Relaxed crystal structures

Na3Os2Sb5 (R-3m), relaxed in r2SCAN:
{"group": "R-3m", "cell": {"a": 3.67, "c": 64.979}, "sites": [["Na", "3a", 0, 0, 0], ["Na", "6c", 0, 0, 0.2042], ["Os", "6c", 0, 0, 0.2695], ["Sb", "3b", 0, 0, 0.5], ["Sb", "6c", 0, 0, 0.3723], ["Sb", "6c", 0, 0, 0.4223]]}

Na3Os2Sb5 (P1), relaxed in r2SCAN:
{"group": "P1", "cell": {"a": 6.634, "b": 5.561, "c": 8.333, "alpha": 75.21, "beta": 88.43, "gamma": 56.44}, "sites": [["Sb", "1a", 0, 0, 0], ["Os", "1a", 0.3815, 0.0162, -0.0108], ["Os", "1a", -0.0623, 0.5464, 0.0698], ["Sb", "1a", 0.3659, 0.2145, 0.2557], ["Sb", "1a", 0.6182, 0.5536, 0.27], ["Sb", "1a", 0.11, 0.5632, 0.7701], ["Sb", "1a", 0.6283, 0.6361, 0.8179], ["Na", "1a", -0.0692, 0.8055, 0.3688], ["Na", "1a", 0.1334, 0.1156, 0.5858], ["Na", "1a", 0.5982, 0.2255, 0.6428]]}

Na2Os2Sb5 (Fmmm), no spin, relaxed in r2SCAN:
{"group": "Fmmm", "cell": {"a": 9.012, "b": 5.888, "c": 17.424}, "sites": [["Sb", "4a", 0, 0, 0], ["Os", "8e", 0.25, 0.25, 0], ["Sb", "16n", 0.3389, 0, 0.1205], ["Na", "8i", 0, 0, 0.1991]]}

Na3Os2Sb5 (P1), relaxed in r2SCAN:
{"group": "P1", "cell": {"a": 7.119, "b": 5.763, "c": 12.729, "alpha": 93.58, "beta": 96.17, "gamma": 93.89}, "sites": [["Os", "1a", 0, 0, 0], ["Os", "1a", 0.5858, 0.0492, 0.0042], ["Os", "1a", 0.3092, 0.413, 0.0045], ["Os", "1a", 0.7186, 0.5582, 0.002], ["Sb", "1a", 0.0228, 0.394, 0.125], ["Sb", "1a", 0.5602, 0.3703, 0.1666], ["Sb", "1a", 0.3126, 0.8474, 0.1179], ["Sb", "1a", 0.8153, 0.8851, 0.1594], ["Sb", "1a", 0.9745, 0.3582, 0.8778], ["Sb", "1a", 0.4938, 0.3177, 0.8433], ["Sb", "1a", 0.2676, 0.8099, 0.8887], ["Sb", "1a", 0.7478, 0.8393, 0.8425], ["Sb", "1a", 0.3286, 0.2206, 0.4546], ["Sb", "1a", 0.9973, 0.9658, 0.5496], ["Na", "1a", 0.9084, 0.2728, 0.3604], ["Na", "1a", 0.409, 0.9213, 0.6506], ["Na", "1a", 0.1691, 0.7287, 0.3513], ["Na", "1a", 0.618, 0.8261, 0.3884], ["Na", "1a", 0.1526, 0.4619, 0.6523], ["Na", "1a", 0.7068, 0.3572, 0.6212]]}

Na3Os2Sb5 (P21/c), relaxed in r2SCAN:
{"group": "P2_1/c", "cell": {"a": 22.906, "b": 6.68, "c": 6.826, "beta": 91.57}, "sites": [["Os", "4e", 0.0617, -0.0003, 0.891], ["Os", "4e", 0.187, 0.0013, 0.6844], ["Sb", "4e", 0.0399, 0.6405, 0.7475], ["Sb", "4e", 0.0852, 0.3587, 0.0356], ["Sb", "4e", 0.1643, 0.6419, 0.53], ["Sb", "4e", 0.2076, 0.3671, 0.8213], ["Sb", "4e", 0.2922, 0.669, 0.199], ["Na", "4e", 0.3112, 0.1495, 0.0406], ["Na", "4e", 0.3992, 0.642, -0.0798], ["Na", "4e", 0.4586, 0.3603, 0.3129]]}

Na3Os2Sb5 (Pc), no spin, relaxed in r2SCAN:
{"group": "Pc", "cell": {"a": 14.287, "b": 9.712, "c": 8.149, "beta": 99.05}, "sites": [["Os", "2a", 0.0706, -0.0621, 0.903], ["Os", "2a", 0.1483, 0.0585, 0.6707], ["Os", "2a", 0.7706, -0.0024, 0.0976], ["Os", "2a", 0.6921, 1.0806, 0.3163], ["Sb", "2a", -0.0231, 0.7006, 0.879], ["Sb", "2a", 0.074, 0.2188, -0.1218], ["Sb", "2a", 0.1852, 0.7969, 0.7312], ["Sb", "2a", 0.2689, 0.2664, 0.7287], ["Sb", "2a", 0.84, 0.2558, 0.0797], ["Sb", "2a", 0.8948, 1.0313, 0.8756], ["Sb", "2a", 0.679, 0.3513, 0.2716], ["Sb", "2a", 0.8076, 0.7255, 0.0651], ["Sb", "2a", 0.504, 0.5088, 0.27], ["Sb", "2a", 0.5172, 0.0027, 0.2649], ["Na", "2a", 0.3193, -0.0022, -0.0105], ["Na", "2a", 0.0882, 0.4959, 0.6453], ["Na", "2a", 0.4666, 0.2526, 1.0178], ["Na", "2a", 0.3136, 0.5359, -0.0561], ["Na", "2a", 0.5063, 0.7533, 1.0042], ["Na", "2a", 0.6601, 0.2462, 0.836]]}

Na3Os2Sb5 (Pc), no spin, relaxed in r2SCAN:
{"group": "Pc", "cell": {"a": 20.577, "b": 6.776, "c": 6.843, "beta": 93.19}, "sites": [["Os", "2a", 0.0706, 0.7481, 0.903], ["Os", "2a", 0.2057, 0.756, 0.687], ["Os", "2a", 0.9318, 0.7532, 0.1047], ["Os", "2a", 0.7989, 0.7386, 0.3308], ["Sb", "2a", 0.0465, 0.3892, 0.755], ["Sb", "2a", 0.094, 0.1068, 0.0477], ["Sb", "2a", 0.1865, 0.4035, 0.5304], ["Sb", "2a", 0.2289, 0.1109, 0.831], ["Sb", "2a", 0.9568, 0.1093, 0.2538], ["Sb", "2a", 0.9105, 0.3949, 0.9614], ["Sb", "2a", 0.8137, 0.1022, 0.4802], ["Sb", "2a", 0.7721, 0.3893, 0.1751], ["Sb", "2a", 0.3389, 0.2639, 0.057], ["Sb", "2a", 0.5445, 0.7484, 0.0862], ["Na", "2a", 0.3248, 0.7441, 0.0169], ["Na", "2a", 0.4455, 0.4988, 0.8187], ["Na", "2a", 0.4381, 0.0072, 0.818], ["Na", "2a", 0.5495, 0.219, 0.0953], ["Na", "2a", 0.6468, 0.49, 0.8762], ["Na", "2a", 0.6808, 1.0355, 0.6814]]}

Na3Os2Sb5 (Pc), relaxed in r2SCAN:
{"group": "Pc", "cell": {"a": 40.385, "b": 6.769, "c": 6.839, "beta": 90.73}, "sites": [["Os", "2a", 0.8979, 0.7385, 0.3576], ["Os", "2a", 0.9657, 0.7531, 0.1146], ["Os", "2a", 0.0361, 0.75, 0.8939], ["Os", "2a", 0.1064, 0.75, 0.6706], ["Os", "2a", 0.1767, 0.7499, 0.4478], ["Os", "2a", 0.247, 0.7501, 0.2246], ["Os", "2a", 0.3175, 0.7481, 0.0026], ["Os", "2a", 0.3863, 0.7562, 0.7695], ["Sb", "2a", 0.8844, 0.3894, 0.2052], ["Sb", "2a", 0.9052, 0.1022, 0.5055], ["Sb", "2a", 0.9546, 0.3946, 0.9745], ["Sb", "2a", 0.9783, 0.1086, 0.2604], ["Sb", "2a", 0.0237, 0.3896, 0.7515], ["Sb", "2a", 0.0488, 0.108, 0.0365], ["Sb", "2a", 0.094, 0.3913, 0.5285], ["Sb", "2a", 0.1192, 0.1086, 0.8126], ["Sb", "2a", 0.1643, 0.3912, 0.3056], ["Sb", "2a", 0.1895, 0.1085, 0.5896], ["Sb", "2a", 0.2347, 0.3916, 0.0821], ["Sb", "2a", 0.2598, 0.1095, 0.3666], ["Sb", "2a", 0.3051, 0.3908, 0.858], ["Sb", "2a", 0.3294, 0.1074, 0.1437], ["Sb", "2a", 0.3765, 0.4037, 0.6154], ["Sb", "2a", 0.398, 0.1109, 0.9104], ["Sb", "2a", 0.4542, 0.263, 0.1214], ["Sb", "2a", 0.559, 0.7503, 0.1252], ["Sb", "2a", 0.6641, 0.2511, 0.1344], ["Sb", "2a", 0.7691, 0.7496, 0.1416], ["Na", "2a", 0.4466, 0.7458, 0.0836], ["Na", "2a", 0.5071, 0.4982, 0.8687], ["Na", "2a", 0.5052, 0.0055, 0.8701], ["Na", "2a", 0.5605, 0.2442, 0.1277], ["Na", "2a", 0.6118, 0.4996, 0.8802], ["Na", "2a", 0.6127, 0.0004, 0.8803], ["Na", "2a", 0.665, 0.7442, 0.134], ["Na", "2a", 0.7183, 0.4997, 0.8887], ["Na", "2a", 0.716, 0.0006, 0.8886], ["Na", "2a", 0.7702, 0.2242, 0.1464], ["Na", "2a", 0.8205, 0.4911, 0.9197], ["Na", "2a", 0.8372, 0.0321, 0.7322]]}

Os2Sb (P21/m), no spin, relaxed in r2SCAN:
{"group": "P2_1/m", "cell": {"a": 4.718, "b": 5.438, "c": 10.052, "beta": 94.23}, "sites": [["Os", "2e", 0.1832, 0.25, 0.1018], ["Os", "2e", 0.8142, 0.25, 0.9], ["Os", "4f", 0.3209, 0.0026, 0.8949], ["Sb", "2e", 0.4743, 0.25, 0.6693], ["Sb", "2e", 0.9103, 0.25, 0.3288]]}

Os4Sb (P21/m), no spin, relaxed in r2SCAN:
{"group": "P2_1/m", "cell": {"a": 4.742, "b": 5.463, "c": 14.31, "beta": 93.12}, "sites": [["Os", "2e", 0.1515, 0.25, 0.4259], ["Os", "2e", 0.2063, 0.25, 0.7214], ["Os", "2e", 0.8001, 0.25, 0.2777], ["Os", "2e", 0.8452, 0.25, 0.5749], ["Os", "4f", 0.3004, 0.5012, 0.2753], ["Os", "4f", 0.3445, 0.5009, 0.5739], ["Sb", "2e", 0.0736, 0.25, 0.1214], ["Sb", "2e", 0.5334, 0.25, 0.8789]]}

Na3Os2Sb5 (P-1), relaxed in r2SCAN:
{"group": "P-1", "cell": {"a": 5.55, "b": 4.578, "c": 91.543, "alpha": 90.46, "beta": 91.73, "gamma": 90.03}, "sites": [["Os", "2i", 0.2562, 0.3314, 0.0118], ["Os", "2i", 0.7555, 0.3362, 0.0117], ["Os", "2i", 0.0053, 0.8347, 0.0116], ["Os", "2i", 0.5066, 0.8351, 0.0117], ["Os", "2i", 0.2672, 0.6819, 0.0344], ["Os", "2i", 0.7671, 0.6835, 0.0346], ["Os", "2i", 0.0173, 0.1779, 0.0356], ["Os", "2i", 0.5176, 0.1781, 0.0356], ["Sb", "2i", 0.7841, 0.3956, 0.0593], ["Sb", "2i", 0.2772, 0.9787, 0.0592], ["Na", "2i", 0.367, 0.4486, 0.0846], ["Na", "2i", 0.8884, 0.9405, 0.0871], ["Sb", "2i", 0.434, 0.9403, 0.1105], ["Sb", "2i", 0.7696, 0.4415, 0.1125], ["Sb", "2i", 0.7376, 0.444, 0.1438], ["Sb", "2i", 0.0571, -0.055, 0.1485], ["Na", "2i", 0.5505, -0.0523, 0.1686], ["Na", "2i", 0.0773, 0.4489, 0.1768], ["Sb", "2i", 0.597, 0.4519, 0.1955], ["Sb", "2i", 0.2831, -0.0473, 0.202], ["Na", "2i", 0.8038, -0.0441, 0.221], ["Na", "2i", 0.3294, 0.4572, 0.2293], ["Sb", "2i", 0.8258, 0.46, 0.2487], ["Sb", "2i", 0.1457, -0.0389, 0.254], ["Sb", "2i", 0.0572, 0.9661, 0.2845], ["Sb", "2i", 0.3781, 0.4671, 0.2895], ["Na", "2i", -0.1261, 0.4701, 0.3092], ["Na", "2i", 0.4009, 0.9714, 0.3174], ["Sb", "2i", 0.9215, 0.9745, 0.3364], ["Sb", "2i", 0.6075, 0.4754, 0.343], ["Na", "2i", 0.1286, 0.4785, 0.362], ["Na", "2i", 0.6548, 0.9799, 0.37], ["Sb", "2i", 0.1518, -0.0172, 0.3897], ["Sb", "2i", 0.4728, 0.4838, 0.3949], ["Sb", "2i", 0.3105, 0.488, 0.4241], ["Sb", "2i", 0.6056, -0.0103, 0.4334], ["Na", "2i", 0.1044, -0.008, 0.45], ["Na", "2i", 0.6134, 0.4938, 0.46], ["Sb", "2i", 0.1288, 0.4962, 0.4763], ["Sb", "2i", -0.1437, -0.0022, 0.4869]]}

Na3Os2Sb5 (P-1), relaxed in r2SCAN:
{"group": "P-1", "cell": {"a": 6.612, "b": 7.382, "c": 20.751, "alpha": 83.64, "beta": 88.71, "gamma": 85.5}, "sites": [["Na", "2i", 0.2027, 0.1325, 0.4947], ["Na", "2i", 0.2309, 0.0104, 0.9038], ["Na", "2i", 0.2356, 0.545, 0.8801], ["Na", "2i", 0.2286, 0.6981, 0.1209], ["Na", "2i", 0.251, 0.5927, 0.5157], ["Na", "2i", 0.2709, 0.1958, 0.144], ["Os", "2i", 0.2678, 0.5104, 0.6889], ["Os", "2i", 0.2902, 0.1083, 0.3148], ["Os", "2i", 0.3059, 0.1064, 0.6881], ["Os", "2i", 0.3304, 0.7047, 0.3129], ["Sb", "2i", 0.0337, 0.3302, 0.6196], ["Sb", "2i", 0.0492, 0.2979, 0.0057], ["Sb", "2i", 0.0593, 0.9274, 0.2434], ["Sb", "2i", 0.0944, 0.8456, 0.6361], ["Sb", "2i", 0.1158, 0.444, 0.2596], ["Sb", "2i", 0.3932, 0.7826, 0.7553], ["Sb", "2i", 0.4099, 0.2739, 0.785], ["Sb", "2i", 0.4153, 0.3809, 0.3799], ["Sb", "2i", 0.4364, 0.8717, 0.4096], ["Sb", "2i", 0.4848, 0.3002, 0.006]]}

NaOsSb2 (P-1), no spin, relaxed in r2SCAN:
{"group": "P-1", "cell": {"a": 6.621, "b": 7.403, "c": 8.626, "alpha": 63.77, "beta": 88.39, "gamma": 85.57}, "sites": [["Na", "2i", 0.7035, 0.1379, 0.9862], ["Na", "2i", 0.7511, 0.5776, 0.0401], ["Os", "2i", 0.7791, 0.3077, 0.506], ["Os", "2i", 0.8177, 0.9048, 0.5012], ["Sb", "2i", 0.5432, 0.2029, 0.3185], ["Sb", "2i", 0.6026, 0.7003, 0.3609], ["Sb", "2i", 0.9095, 0.5104, 0.6803], ["Sb", "2i", 0.9299, 0.9695, 0.7584]]}
